Relaxed structures: amorphous SiO2/HfO2 with an oxide layer of 75% Nb and 25% P

Each slab has the added oxide between SiO2 below and HfO2 above. Learned potentials melted, quenched and relaxed it. DFT then relaxed only its middle, for up to 12 steps.

A slab (Hf24Nb6O116P2Si24), relaxed in r2SCAN:
172
Lattice="10.5 0 0 0 10.5 0 0 0 30" pbc="T T F"
O 7.487 4.775 5.19
O 4.785 4.361 5.299
O 6.222 2.207 5.462
O 9.976 4.324 5.623
O 2.153 3.563 5.659
Si 6.265 3.812 5.748
O 9.567 6.902 5.655
O 0.274 1.742 5.949
O 1.538 8.068 5.875
Si 8.825 5.439 5.953
O 9.984 9.557 6.044
O 6.051 10.086 6.022
O 8.296 1.01 6.116
Si 0.625 3.317 6.193
Si 3.409 4.463 6.182
O 2.889 5.972 6.204
O 4.306 8.141 6.279
Si 6.728 1.001 6.446
Si 10.488 8.053 6.393
Si 9.77 0.587 6.537
Si 2.859 7.511 6.644
Si 5.507 8.925 7.025
O 6.395 3.799 7.369
O 8.242 5.737 7.439
O 6.797 7.999 7.463
O 0.604 3.731 7.748
O 3.838 4.085 7.716
O 0.049 7.833 8.045
O 9.853 0.628 8.144
O 6.477 1.127 8.074
O 2.609 7.785 8.227
Si 7.15 6.618 8.256
O 4.895 9.647 8.344
Si 5.287 4.387 8.378
O 5.663 5.964 8.444
Si 1.289 8.182 9.071
Si 5.477 0.398 9.18
Si 0.95 3.411 9.26
O 1.335 1.841 9.411
Si 0.287 0.607 9.454
O 1.146 9.743 9.491
O 4.417 1.478 9.79
O 5.492 3.796 9.834
O 2.115 4.373 9.817
O 7.774 6.71 9.764
O 10.142 3.737 10.149
O 1.498 7.394 10.474
O 5.943 10.111 10.556
O 9.81 0.8 10.723
O 7.66 2.471 10.709
Si 6.459 3.507 11.094
Si 7.887 6.237 11.323
O 3.905 8.39 11.278
Si 4.222 1.874 11.392
Si 2.445 4.418 11.406
Si 8.747 1.637 11.613
O 6.868 4.981 11.633
Si 2.701 7.336 11.583
O 3.089 2.971 11.721
Si 10.081 4.167 11.722
O 3.264 5.795 11.665
Si 4.878 9.625 11.742
O 9.3 5.577 11.773
O 3.955 0.437 12.091
O 5.534 2.594 12.059
O 7.706 7.598 12.184
O 1.073 4.46 12.273
O 8.067 0.45 12.512
O 9.445 2.853 12.467
O 2.033 7.703 13.016
O 5.751 9.222 13.018
Nb 7.712 9.222 13.228
O 9.335 8.837 14.047
O 2.372 10.243 14.636
Nb 1.998 8.498 14.736
O 7.218 9.37 15.151
O 5.043 0.329 15.562
O 8.965 0.543 15.555
O 1.482 1.905 15.712
O 3.385 7.896 15.716
O 9.7 2.956 15.917
O 0.55 8.297 15.924
Hf 3.26 0.917 16.144
Nb 9.311 9.1 16.098
Si 6.15 9.923 16.277
P 0.577 2.807 16.533
O 8.359 7.767 16.837
O 1.247 4.117 16.889
Nb 8.74 1.46 17.098
O 7.57 3.09 17.096
O 3.621 5.76 17.065
O 5.681 8.565 17.07
O 3.595 2.638 17.179
O 6.961 0.379 17.362
O 3.192 10.171 17.618
Nb 3.815 7.594 17.686
O 9.752 10.148 17.696
O 6.993 5.396 17.849
O 0.138 2.01 17.858
Nb 3.079 4.243 17.988
P 7.482 4.047 18.276
Hf 7.06 7.409 18.436
O 2.404 7.553 18.803
O 5.059 7.001 18.941
O 8.88 4.163 19.04
O 8.502 1.329 19.265
O 6.681 3.287 19.321
O 4.307 4.238 19.294
O 8.882 6.872 19.262
O 7.815 9.151 19.275
O 1.555 4.576 19.395
O 5.053 9.474 19.527
Hf 3.338 0.163 19.605
Hf 0.008 0.539 19.672
Hf 10.304 5.609 19.731
O 1.484 9.688 19.657
Hf 6.669 0.332 19.836
O 1.97 1.685 19.843
O 4.812 1.494 19.952
O 6.841 7.128 20.695
Hf 8.373 2.952 20.936
Hf 5.217 3.264 20.912
Hf 8.594 8.232 20.929
O 10.25 2.021 21.034
Hf 1.497 3.229 20.991
O 0.105 7.13 20.995
Hf 5.109 8.059 21.013
Hf 1.848 8.156 20.965
O 3.412 7.041 21.226
O 9.956 9.782 21.238
O 6.896 1.724 21.329
O 10.222 4.484 21.362
O 3.32 9.668 21.437
O 3.318 3.89 21.527
O 6.873 4.349 21.511
O 6.811 9.588 21.486
O 1.556 3.189 23.087
O 5.059 3.186 23.086
O 8.553 3.188 23.085
O 1.56 8.439 23.091
O 5.054 8.438 23.085
O 8.555 8.437 23.088
O 1.556 0.467 23.284
O 5.054 0.466 23.284
O 8.556 0.464 23.282
O 1.557 5.717 23.282
O 5.056 5.715 23.28
O 8.556 5.716 23.282
Hf 3.306 4.603 23.568
Hf 6.805 4.603 23.569
Hf 10.305 4.604 23.569
Hf 3.305 9.852 23.573
Hf 6.804 9.853 23.57
Hf 10.306 9.854 23.573
Hf 1.556 1.94 24.672
Hf 5.055 1.94 24.673
Hf 8.555 1.941 24.67
Hf 1.558 7.188 24.674
Hf 5.056 7.189 24.67
Hf 8.556 7.189 24.673
O 3.307 3.235 25.044
O 6.806 3.237 25.046
O 10.303 3.236 25.043
O 3.309 8.484 25.05
O 6.803 8.486 25.044
O 10.305 8.485 25.048
O 3.304 0.793 25.099
O 6.806 0.794 25.095
O 10.305 0.795 25.097
O 3.307 6.042 25.095
O 6.806 6.044 25.094
O 10.307 6.043 25.096

A slab (Hf24Nb6O116P2Si24), relaxed in r2SCAN:
172
Lattice="10.5 0 0 0 10.5 0 0 0 30" pbc="T T F"
O 8.751 1.072 5.254
O 0.899 1.515 5.371
O 9.747 3.645 5.462
O 7.981 8.925 5.532
O 6.188 0.344 5.732
O 9.071 6.394 5.738
O 3.649 1.097 5.786
Si 9.928 2.061 5.842
Si 7.746 10.481 5.971
O 7.373 4.471 6.11
Si 8.949 4.845 6.243
Si 2.13 1.106 6.369
Si 8.864 7.868 6.413
O 10.311 8.581 6.492
Si 5.07 1.144 6.584
O 5.533 2.681 6.75
O 1.906 10.106 6.946
Si 6.373 3.944 7.261
O 9.815 1.931 7.471
O 2.064 2.247 7.503
O 8.029 0.079 7.577
O 5.334 5.141 7.602
Si 0.784 9.171 7.629
O 9.45 4.824 7.8
O 8.181 7.773 7.898
O 4.922 0.519 8.084
O 1.421 7.861 8.315
Si 9.256 0.728 8.41
O 7.304 3.575 8.555
O 10.433 10.126 8.641
O 3.167 4.187 8.751
Si 4.35 5.271 8.87
O 3.718 6.763 8.95
Si 2.384 2.801 8.966
Si 8.528 4.515 9.108
Si 2.32 7.343 9.543
Si 7.812 7.473 9.454
Si 4.675 0.942 9.63
O 7.933 5.891 9.661
O 3.302 1.766 9.777
O 1.072 3.047 9.799
O 8.77 1.141 9.865
O 6.33 7.786 10.1
O 5.161 4.873 10.194
O 5.84 1.792 10.362
O 9.306 3.926 10.377
O 8.869 8.271 10.406
O 1.643 6.194 10.466
O 2.479 8.604 10.516
O 4.532 10.138 10.516
Si 0.166 3.393 11.061
Si 8.99 1.227 11.46
Si 3.533 9.339 11.476
Si 5.98 7.656 11.718
O 10.369 1.989 11.827
Si 4.978 4.904 11.795
Si 6.24 2.146 11.889
O 7.835 2.204 11.998
Si 1.888 5.641 11.983
Si 8.728 8.683 11.977
O 0.844 4.406 12.105
O 9.06 10.267 12.145
O 3.413 5.124 12.161
O 4.543 8.27 12.152
O 5.907 6.131 12.275
O 5.513 3.495 12.38
O 7.213 8.392 12.449
O 2.644 10.242 12.48
O 5.886 0.896 12.903
O 9.718 7.815 12.885
O 1.576 6.749 13.112
Si 0.403 7.507 13.947
Nb 1.734 0.305 14.101
O 1.537 2.21 14.204
P 6.273 0.807 14.433
O 0.886 8.969 14.52
O 6.843 9.902 14.705
O 7.284 1.903 14.786
O 4.992 1.081 15.163
O 3.006 10.482 15.222
O 10.434 6.729 15.258
O 0.46 0.614 15.75
Nb 0.912 2.665 15.979
O 1.088 4.543 15.97
O 7.305 4.344 16.055
O 9.573 2.771 16.578
O 6.991 6.874 16.641
Hf 7.255 9.082 16.562
O 8.062 0.462 16.767
Nb 7.74 2.237 16.787
Hf 0.645 9.382 16.751
Hf 4.128 0.637 16.986
O 2.43 2.385 16.997
P 7.513 5.475 17.03
O 5.418 9.599 17.04
Nb 0.419 6.002 17.067
O 9.264 8.622 17.117
O 5.755 2.309 17.213
O 1.627 7.544 17.156
O 9.046 5.624 17.299
O 2.468 9.981 17.534
O 6.939 4.919 18.405
O 1.042 4.729 18.515
O 7.333 9.514 18.77
O 3.992 1.719 18.906
O 7.596 2.141 18.859
O 0.079 6.919 18.919
O 0.454 9.489 18.868
O 0.704 1.859 18.966
O 4.03 4.32 18.986
O 4.189 7.22 19.024
Hf 5.688 3.142 19.081
Hf 2.457 8.532 19.089
Hf 2.252 3.112 19.165
O 4.211 9.613 19.196
O 7.433 7.19 19.29
Hf 9.185 8.412 19.275
Nb 5.778 8.507 19.565
Hf 0.476 0.604 20.423
Hf 7.671 0.817 20.449
O 9.079 4.734 20.404
Hf 3.949 5.747 20.444
Hf 0.494 5.701 20.451
Nb 7.554 5.715 20.512
Hf 3.974 0.561 20.586
O 2.234 9.914 20.613
O 9.187 9.948 20.561
O 2.203 4.576 20.727
O 5.941 4.681 20.682
O 2.204 7.124 20.747
O 5.764 1.94 20.832
O 2.366 1.936 20.946
O 5.926 9.861 20.864
O 9.276 1.87 21.02
O 5.688 7.206 21.007
O 9.27 7.186 21.008
O 0.518 0.788 22.601
O 4.019 0.783 22.599
O 7.523 0.782 22.599
O 0.526 6.039 22.606
O 4.017 6.031 22.603
O 7.519 6.033 22.601
O 0.521 3.316 22.792
O 4.02 3.309 22.796
O 7.522 3.309 22.795
O 0.522 8.564 22.795
O 4.021 8.558 22.797
O 7.522 8.559 22.796
Hf 2.268 2.198 23.081
Hf 5.77 2.196 23.083
Hf 9.273 2.196 23.084
Hf 2.271 7.446 23.09
Hf 5.771 7.445 23.086
Hf 9.273 7.447 23.085
Hf 0.522 4.782 24.187
Hf 4.02 4.78 24.186
Hf 7.521 4.78 24.184
Hf 0.522 10.034 24.185
Hf 4.022 10.032 24.183
Hf 7.523 10.031 24.184
O 2.269 0.826 24.554
O 5.771 0.824 24.555
O 9.269 0.825 24.559
O 2.269 3.632 24.61
O 5.771 3.632 24.609
O 9.273 3.633 24.612
O 2.271 6.075 24.566
O 5.769 6.073 24.559
O 9.268 6.074 24.556
O 2.271 8.886 24.613
O 5.772 8.883 24.61
O 9.273 8.883 24.612

A slab (Hf24Nb6O116P2Si24), relaxed in r2SCAN:
172
Lattice="10.5 0 0 0 10.5 0 0 0 31" pbc="T T F"
O 8.5 3.417 5.373
O 6.526 1.433 5.891
Si 7.221 2.867 6.292
O 3.839 0.305 6.461
O 5.876 3.805 6.505
Si 9.366 3.855 6.762
Si 5.399 0.698 6.857
O 9.153 5.465 6.914
O 0.466 3.497 6.982
O 6.089 9.77 7.125
O 1.533 9.385 7.312
Si 2.679 0.043 7.609
O 8.234 2.994 7.644
O 3.312 3.668 7.605
O 7.688 7.738 7.703
O 1.906 1.447 7.84
Si 4.943 3.433 7.816
Si 1.785 3.06 7.907
O 5.182 1.82 8.048
Si 8.811 6.591 8.035
O 10.291 7.312 8.228
Si 6.584 8.789 8.292
Si 1.046 8.331 8.491
O 2.461 7.602 8.934
O 5.242 8.067 8.915
O 5.672 4.279 8.995
O 3.459 9.999 8.954
O 8.081 5.749 9.233
O 7.314 9.8 9.341
O 1.367 3.552 9.404
Si 3.756 8.474 9.486
O 0.505 9.265 9.705
Si 6.824 4.987 9.905
Si 7.829 10.144 10.841
O 8.566 1.076 10.864
O 7.582 3.992 10.931
O 5.997 6.017 10.852
Si 1.309 3.333 11.014
O 3.738 8.281 11.066
Si 0.069 9.05 11.221
O 8.946 9.059 11.298
O 2.682 2.568 11.413
O 0.023 2.502 11.563
O 1.233 4.728 11.866
O 0.519 7.662 11.919
O 0.894 10.213 12.027
O 6.671 10.226 11.972
Si 9.228 1.74 12.186
O 4.407 4.385 12.194
O 4.982 1.724 12.323
Si 5.481 5.593 12.333
Si 3.86 2.889 12.477
Si 7.947 4.198 12.508
Si 3.971 8.184 12.656
Si 5.533 0.334 12.938
O 9.314 4.977 12.853
O 8.176 2.68 12.981
O 4.962 6.952 13.013
O 4.469 9.643 13.092
O 6.712 4.976 13.191
Si 0.374 4.865 13.258
O 9.529 0.674 13.379
Si 1.056 7.689 13.463
O 2.642 7.861 13.473
Si 0.477 10.486 13.591
O 3.276 2.858 13.979
O 0.689 6.239 14.082
O 0.749 3.601 14.207
O 0.423 8.989 14.231
O 1.399 1.033 14.374
O 5.964 0.643 14.514
Si 1.878 2.538 14.723
O 3.729 0.06 15.653
O 7.39 6.005 15.702
P 5.183 0.05 15.756
O 5.917 9.216 16.077
O 2.171 2.736 16.304
O 4.15 6.5 16.427
O 9.637 4.429 16.589
O 9.849 8.005 16.577
Hf 8.848 6.254 16.911
O 5.736 3.759 17.043
Hf 5.904 5.689 16.95
O 5.652 0.87 17.055
O 1.747 7.771 17.245
O 0.167 1.989 17.807
O 7.131 7.421 17.784
P 0.324 8.139 17.757
Nb 9.38 3.305 18.044
Nb 3.434 7.226 18.002
Nb 6.412 9.077 18.023
O 7.755 2.488 18.079
Nb 1.963 2.773 18.186
Nb 5.738 2.35 18.283
O 4.393 8.726 18.275
O 0.37 9.538 18.318
O 7.923 5.141 18.366
O 7.776 10.193 18.378
O 3.88 2.641 18.5
O 1.054 4.355 18.462
O 10.383 6.945 18.679
O 4.905 5.999 18.757
O 2.571 6.456 19.665
O 1.806 1.656 19.797
O 6.128 1.313 19.954
O 9.531 3.836 20.011
O 6.253 9.048 20.043
O 5.887 3.813 20.058
O 2.3 9.309 20.127
O 9.446 1.207 20.238
Hf 0.668 10.409 20.23
O 9.427 9.186 20.348
Hf 7.659 5.061 20.372
Hf 0.702 5.361 20.359
O 2.534 4.065 20.491
Hf 7.788 10.481 20.478
Hf 4.272 5.286 20.566
O 9.193 6.196 20.95
O 6.335 6.303 21.056
O 3.956 1.612 21.736
Nb 2.384 2.54 21.709
Hf 5.884 2.498 21.7
Hf 9.469 2.55 21.74
O 0.951 6.838 21.695
Hf 2.528 8.174 21.664
O 4.072 6.844 21.769
Hf 9.64 7.932 21.807
Hf 5.788 8.106 21.762
O 7.644 1.379 22.017
O 0.822 1.476 22.026
O 7.731 3.905 22.089
O 0.597 4.041 22.1
O 4.399 4.041 22.229
O 7.693 9.029 22.191
O 0.711 9.324 22.183
O 4.229 9.296 22.245
O 9.466 2.845 23.85
O 2.466 8.089 23.843
O 5.965 8.092 23.847
O 2.464 2.837 23.851
O 5.96 2.841 23.854
O 9.465 8.094 23.851
O 2.466 0.115 24.045
O 5.967 0.12 24.04
O 9.466 0.121 24.037
O 2.465 5.363 24.039
O 5.966 5.367 24.041
O 9.464 5.371 24.048
Hf 4.215 4.248 24.332
Hf 0.712 4.252 24.333
Hf 7.716 4.255 24.335
Hf 0.715 9.503 24.329
Hf 4.217 9.502 24.329
Hf 7.716 9.503 24.329
Hf 2.466 1.586 25.436
Hf 5.966 1.586 25.435
Hf 9.467 1.588 25.431
Hf 2.466 6.836 25.426
Hf 5.966 6.839 25.43
Hf 9.466 6.841 25.436
O 0.712 2.88 25.808
O 4.211 2.881 25.811
O 7.718 2.879 25.805
O 0.718 8.131 25.802
O 4.215 8.131 25.801
O 7.715 8.133 25.803
O 0.714 0.438 25.858
O 4.218 0.439 25.857
O 7.717 0.438 25.857
O 0.718 5.69 25.859
O 4.215 5.69 25.853
O 7.713 5.691 25.864

A slab (Hf24Nb6O116P2Si24), relaxed in r2SCAN:
172
Lattice="10.5 0 0 0 10.5 0 0 0 30" pbc="T T F"
O 1.021 2.878 5.483
O 8.848 3.365 5.463
O 9.662 0.844 5.613
O 3.728 3.622 5.648
O 8.934 8.699 5.61
O 1.872 5.429 5.67
O 8.555 5.945 5.692
O 6.349 4.383 5.944
O 5.6 1.878 5.951
Si 10.038 2.383 6.003
Si 2.183 3.877 6.078
Si 7.954 4.515 6.209
O 3.03 7.819 6.297
Si 8.817 10.15 6.345
Si 5.149 3.364 6.396
Si 9.135 7.288 6.412
O 4.617 9.996 6.465
O 7.244 10.468 6.462
Si 1.817 6.752 6.625
O 0.26 7.228 6.589
Si 5.798 0.552 6.841
Si 4.233 8.568 7.132
O 5.679 7.827 7.327
O 10.024 2.492 7.63
O 2.139 3.711 7.699
O 8.171 4.303 7.824
O 8.223 7.359 7.771
O 9.385 9.998 7.846
O 4.959 3.397 8.024
O 2.187 6.271 8.136
O 5.723 0.973 8.424
Si 6.803 7.678 8.496
Si 9.48 3.697 8.572
O 3.749 8.803 8.646
O 1.15 9.013 8.643
O 0.044 4.913 8.675
Si 1.66 4.864 8.731
Si 10.202 9.527 9.127
Si 5.145 2.292 9.189
O 6.925 9.027 9.387
O 6.277 6.531 9.511
Si 2.469 8.872 9.621
O 3.755 1.924 9.888
O 9.349 8.441 10.032
O 9.865 3.181 10.137
O 10.345 0.252 10.195
O 1.94 4.341 10.213
O 6.073 2.924 10.339
O 2.559 10.197 10.503
O 2.389 7.641 10.686
Si 7.897 8.866 10.684
Si 2.927 1.16 11.029
Si 0.8 3.385 10.952
Si 6.156 6.59 11.134
O 1.579 2.011 11.266
O 8.103 10.26 11.465
O 7.209 7.743 11.634
Si 9.675 0.205 11.67
O 6.651 5.178 11.661
O 4.668 6.864 11.69
Si 6.449 3.59 11.763
Si 3.157 7.307 12.09
O 7.842 2.979 12.162
O 0.66 4.252 12.348
O 3.788 0.904 12.389
O 9.782 1.562 12.499
O 10.314 9.525 12.615
O 2.38 6.033 12.823
O 5.421 3.348 12.986
O 3.206 8.624 13.028
O 2.874 3.576 13.312
Si 8.668 2.359 13.387
P 1.795 4.67 13.353
Nb 3.913 10.23 13.913
O 9.312 3.563 14.224
Si 10.048 9.523 14.208
O 7.727 1.459 14.334
O 5.429 9.262 14.472
Nb 4.417 3.201 14.571
O 1.255 4.752 14.73
O 8.696 8.694 14.667
O 10.204 0.47 14.867
O 5.016 1.365 14.899
O 2.531 0.159 14.972
O 0.643 8.668 15.106
O 4.252 5.011 15.164
Hf 6.87 8.546 15.636
O 10.035 6.019 15.778
Hf 10.015 4.04 15.939
O 5.926 3.482 15.981
Hf 6.888 1.642 16.096
O 0.844 2.465 16.237
O 3.281 2.78 16.281
O 5.665 6.99 16.285
Hf 0.955 0.198 16.422
Nb 9.95 7.725 16.38
O 8.486 2.859 16.66
O 7.102 10.153 16.687
Nb 5.312 5.264 16.78
O 8.13 7.33 16.773
P 2.072 2.789 17.17
O 2.336 9.436 17.282
O 9.919 9.671 17.271
O 1.806 4.078 17.91
O 1.982 1.482 18.04
O 6.825 5.102 18.076
O 9.395 4.658 18.171
O 10.365 7.36 18.174
O 4.583 0.924 18.3
O 7.2 1.558 18.296
O 4.24 4.977 18.294
O 9.82 1.484 18.437
O 4.68 8.508 18.594
Nb 3.467 9.945 18.674
Hf 8.456 10.325 18.67
Nb 8.56 3.059 18.786
Hf 8.385 6.506 18.801
O 7.727 8.45 18.877
O 1.815 9.957 19.836
Hf 5.688 1.474 19.923
Hf 2.606 4.784 19.87
Hf 0.7 1.421 20.026
O 7.013 3.248 20.006
Hf 5.703 4.904 19.957
O 1.694 6.514 19.955
Hf 0.576 8.098 20.012
Hf 6.052 8.539 20.064
O 6.827 6.574 20.184
O 6.963 10.378 20.155
O 1.755 3.019 20.318
O 9.73 10.008 20.276
O 9.563 2.819 20.395
O 4.434 3.199 20.385
O 9.501 6.816 20.439
O 4.188 6.143 20.506
O 4.466 10.151 20.503
O 0.323 1.299 22.07
O 5.576 1.302 22.09
O 0.324 4.794 22.074
O 5.574 4.8 22.089
O 0.324 8.3 22.072
O 5.576 8.296 22.088
O 3.048 1.298 22.277
O 8.295 1.295 22.273
O 3.05 4.794 22.279
O 8.294 4.796 22.267
O 3.05 8.299 22.278
O 8.296 8.295 22.264
Hf 4.166 3.046 22.575
Hf 9.412 3.046 22.552
Hf 4.167 6.547 22.572
Hf 9.414 6.546 22.552
Hf 4.164 10.049 22.571
Hf 9.412 10.045 22.551
Hf 1.571 1.296 23.66
Hf 6.831 1.294 23.671
Hf 1.575 4.793 23.662
Hf 6.831 4.795 23.668
Hf 1.575 8.297 23.659
Hf 6.833 8.293 23.667
O 0.281 3.045 24.027
O 5.537 3.05 24.048
O 0.282 6.547 24.026
O 5.535 6.547 24.048
O 5.535 10.049 24.043
O 0.279 10.051 24.025
O 2.723 3.043 24.096
O 7.979 3.047 24.085
O 2.722 6.546 24.088
O 7.98 6.546 24.083
O 2.721 10.046 24.092
O 7.979 10.04 24.085

A slab (Hf24Nb6O116P2Si24), relaxed in r2SCAN:
172
Lattice="10.5 0 0 0 10.5 0 0 0 30" pbc="T T F"
O 0.058 4.29 5.185
O 0.013 8.662 5.177
O 9.067 2.102 5.294
O 8.322 10.027 5.256
O 1.52 6.485 5.428
O 8.272 7.332 5.451
O 2.578 8.879 5.517
O 6.614 1.457 5.575
O 2.605 4.09 5.55
O 8.034 4.657 5.647
Si 9.034 8.709 5.827
Si 8.101 0.973 5.93
Si 9.26 3.594 5.854
Si 1.323 4.971 5.925
Si 1.286 8.006 5.905
O 4.821 10.1 5.94
O 4.25 2.17 6.034
O 4.728 7.453 6.071
Si 5.319 1.043 6.43
O 4.949 4.838 6.373
Si 3.943 8.838 6.367
Si 3.852 3.66 6.463
Si 8.076 6.075 6.454
Si 5.199 6.271 7.077
O 6.773 6.34 7.338
O 9.481 3.463 7.471
O 9.29 6.03 7.536
O 1.049 8.034 7.518
O 9.126 8.83 7.451
O 8.233 0.871 7.553
O 1.112 4.947 7.553
O 3.565 8.89 7.946
O 5.707 0.946 8.021
O 3.523 3.583 8.023
Si 10.117 4.784 8.175
O 4.507 6.543 8.525
Si 10.39 8.672 8.454
Si 7.152 0.854 8.772
O 1.491 1.993 8.799
Si 2.805 2.669 9.082
Si 4.195 8.005 9.137
O 0.175 10.072 9.156
O 5.7 8.389 9.512
O 10.317 7.57 9.636
O 7.293 2.162 9.743
O 10.209 4.992 9.797
O 7.316 10.176 9.866
O 3.698 2.608 10.393
O 3.249 8.379 10.427
Si 0.159 6.347 10.619
Si 6.042 9.511 10.612
O 4.705 0.003 10.659
Si 0.353 10.478 10.693
O 10.112 1.357 10.995
O 1.936 0.118 11.052
O 1.7 6.192 11.119
Si 3.325 9.831 11.212
Si 7.202 2.454 11.342
O 3.878 4.999 11.423
Si 4.407 3.504 11.54
O 5.989 3.516 11.515
O 10.144 9.385 11.672
O 8.567 3.183 11.892
O 9.948 6.751 12.031
O 6.137 8.8 12.044
Si 2.837 5.924 12.245
O 6.946 1.196 12.324
Si 9.741 2.156 12.342
O 0.659 2.935 12.729
Si 10.093 8.202 12.768
O 3.509 9.77 12.842
O 3.793 2.903 12.935
O 3.696 7.104 12.868
O 2.204 5.067 13.549
O 9.362 1.265 13.607
O 0.986 8.475 13.63
Hf 4.97 8.459 13.605
Nb 2.148 3.017 13.801
O 8.862 8.223 13.788
Hf 7.443 0.841 14.282
O 2.37 1.273 14.621
O 6.365 9.586 14.619
Nb 2.119 9.689 14.567
O 6.181 6.925 14.746
O 5.787 1.837 14.931
O 3.575 8.86 15.206
O 3.965 6.081 15.369
Hf 7.856 8.334 15.427
O 1.86 3.588 15.621
O 5.904 4.55 15.66
O 8.591 10.15 15.745
Nb 2.113 5.6 15.822
P 5.442 5.997 15.751
O 8.001 2.135 15.874
O 0.881 6.874 16.046
O 1.282 10.164 16.128
Nb 6.147 2.742 16.515
O 8.764 7.379 16.836
Hf 2.113 1.544 16.861
O 5.689 6.579 17.121
Hf 9.025 0.962 17.235
O 4.41 2.281 17.257
O 0.264 1.949 17.446
O 2.485 5.386 17.53
O 6.86 0.88 17.821
O 7.247 3.456 17.937
Hf 10.388 7.831 17.9
O 6.213 8.987 18.057
O 9.631 9.742 18.193
O 2.668 0.378 18.383
O 2.286 2.904 18.466
O 1.856 8.09 18.534
P 6.274 10.312 18.793
O 0.111 6.087 18.919
Nb 5.464 7.143 19.027
O 4.91 0.299 19.306
O 9.16 1.473 19.324
Nb 3.892 2.039 19.316
O 4.21 5.831 19.376
Hf 2.138 6.075 19.473
Hf 0.577 2.557 19.678
O 7.121 6.771 19.668
Hf 7.692 2.915 19.8
O 9.536 3.923 19.793
O 5.474 2.775 19.947
O 4.4 8.402 19.872
Hf 2.672 9.405 19.905
O 9.564 8.016 19.966
O 7.196 10.307 20.026
Hf 8.983 6.019 20.341
Hf 9.313 9.967 20.253
O 0.72 0.158 20.525
O 1.675 4.373 20.522
O 2.688 1.786 20.696
O 7.397 4.579 20.893
O 2.024 7.49 20.939
O 8.104 1.942 21.716
O 0.257 2.438 21.87
O 3.103 9.969 21.901
O 10.414 5.721 22.008
O 8.239 6.776 22.142
O 8.411 9.607 22.198
O 4.822 5.99 22.258
O 5.727 9.365 22.339
Hf 1.615 0.814 22.539
Hf 1.33 4.159 22.504
Hf 6.314 4.472 22.524
Hf 6.756 0.71 22.607
O 5.619 2.55 22.679
Hf 1.222 7.421 22.761
O 0.764 9.39 22.875
O 2.642 2.71 23.031
Hf 6.893 7.894 23.286
Hf 9.313 2.395 23.449
O 2.258 5.616 23.51
O 7.947 3.89 23.571
Hf 9.102 5.703 23.666
Hf 4.101 9.53 23.742
Hf 9.486 9.674 23.908
O 6.824 5.966 23.973
O 2.805 7.944 23.968
O 0.134 0.946 24.06
O 8.136 0.852 24.115
Hf 4.229 2.301 24.112
O 10.41 4.084 24.092
Hf 4.112 6.203 24.073
O 5.42 0.611 24.233
O 10.185 7.363 24.152
O 2.907 0.592 24.272
O 5.19 7.916 24.506
O 4.559 4.251 24.587
O 7.952 8.652 24.679
